Relaxed crystal structures

Cu3MnO4 (C2/m), relaxed in r2SCAN+U:
{"group": "C2/m", "cell": {"a": 11.592, "b": 2.877, "c": 5.543, "beta": 104.63}, "sites": [["Mn", "2a", 0, 0, 0], ["Cu", "2d", 0, 0.5, 0.5], ["Cu", "4i", 0.2392, 0, 0.7949], ["O", "4i", 0.0743, 0, 0.7264], ["O", "4i", 0.5982, 0, 0.1622]]}
